Relaxed surfaces of SrBi2Ta2O9 (Cmc21)

Miller indices refer to the conventional cell with roughly a = 25.1 Å, b = 5.5 Å, c = 5.5 Å. A slab's termination, or an adsorbate's site, needn't be the most stable one. Unless it was free, the lattice is the bulk crystal's, which may come from another functional.

A (100) slab with H added as an adsorbate (4 Bi, 1 H, 18 O, 2 Sr and 4 Ta atoms, net moment 1 μB), relaxed in r2SCAN with the first 22 atoms held:
29
Lattice="5.5526 0 0 0 5.5578 0 0 0 27.9563" pbc="T T F"
O 5.235 1.385 6.439
O 0.317 4.164 6.439
Bi 0.943 0.225 7.527
Bi 4.609 3.004 7.527
O 0.767 2.657 8.857
O 4.785 5.436 8.857
O 2.759 1.281 10.572
O 2.793 4.06 10.572
Ta 1.36 2.703 10.652
Ta 4.193 5.482 10.652
O 5.542 1.299 11.117
O 0.01 4.078 11.117
O 1.667 2.678 12.728
Sr 4.148 2.702 12.728
Sr 1.405 5.481 12.728
O 3.886 5.457 12.728
O 5.542 1.299 14.34
O 0.01 4.078 14.34
Ta 1.36 2.703 14.805
Ta 4.193 5.482 14.805
O 2.759 1.281 14.884
O 2.793 4.06 14.884
O 4.586 5.317 16.634
O 0.892 2.753 16.652
Bi 4.941 3.5 17.945
Bi 1.781 0.561 17.992
O 0.803 4.549 18.97
O 0.363 1.739 19.153
H 5.388 1.074 19.614

A (100) slab (4 Bi, 18 O, 2 Sr and 4 Ta atoms), relaxed in HSE06+D4 with the first 22 atoms held:
28
Lattice="5.5526 0 0 0 5.5578 0 0 0 27.9563" pbc="T T F"
O 5.235 1.385 6.439
O 0.317 4.164 6.439
Bi 0.943 0.225 7.527
Bi 4.609 3.004 7.527
O 0.767 2.657 8.857
O 4.785 5.436 8.857
O 2.759 1.281 10.572
O 2.793 4.06 10.572
Ta 1.36 2.703 10.652
Ta 4.193 5.482 10.652
O 5.542 1.299 11.117
O 0.01 4.078 11.117
O 1.667 2.678 12.728
Sr 4.148 2.702 12.728
Sr 1.405 5.481 12.728
O 3.886 5.457 12.728
O 5.542 1.299 14.34
O 0.01 4.078 14.34
Ta 1.36 2.703 14.805
Ta 4.193 5.482 14.805
O 2.759 1.281 14.884
O 2.793 4.06 14.884
O 0.778 2.66 16.59
O 4.774 5.438 16.59
Bi 0.934 0.195 17.899
Bi 4.619 2.973 17.899
O 5.27 1.383 18.985
O 0.283 4.162 18.985

A (100) slab with H added as an adsorbate (4 Bi, 1 H, 18 O, 2 Sr and 4 Ta atoms, net moment 1 μB), relaxed in HSE06+D4 with the first 22 atoms held:
29
Lattice="5.5526 0 0 0 5.5578 0 0 0 27.9563" pbc="T T F"
O 5.235 1.385 6.439
O 0.317 4.164 6.439
Bi 0.943 0.225 7.527
Bi 4.609 3.004 7.527
O 0.767 2.657 8.857
O 4.785 5.436 8.857
O 2.759 1.281 10.572
O 2.793 4.06 10.572
Ta 1.36 2.703 10.652
Ta 4.193 5.482 10.652
O 5.542 1.299 11.117
O 0.01 4.078 11.117
O 1.667 2.678 12.728
Sr 4.148 2.702 12.728
Sr 1.405 5.481 12.728
O 3.886 5.457 12.728
O 5.542 1.299 14.34
O 0.01 4.078 14.34
Ta 1.36 2.703 14.805
Ta 4.193 5.482 14.805
O 2.759 1.281 14.884
O 2.793 4.06 14.884
O 0.892 2.76 16.637
O 4.578 5.311 16.624
Bi 4.948 3.501 17.915
Bi 1.776 0.557 17.97
O 0.795 4.554 18.929
O 0.364 1.735 19.11
H 5.395 1.086 19.594
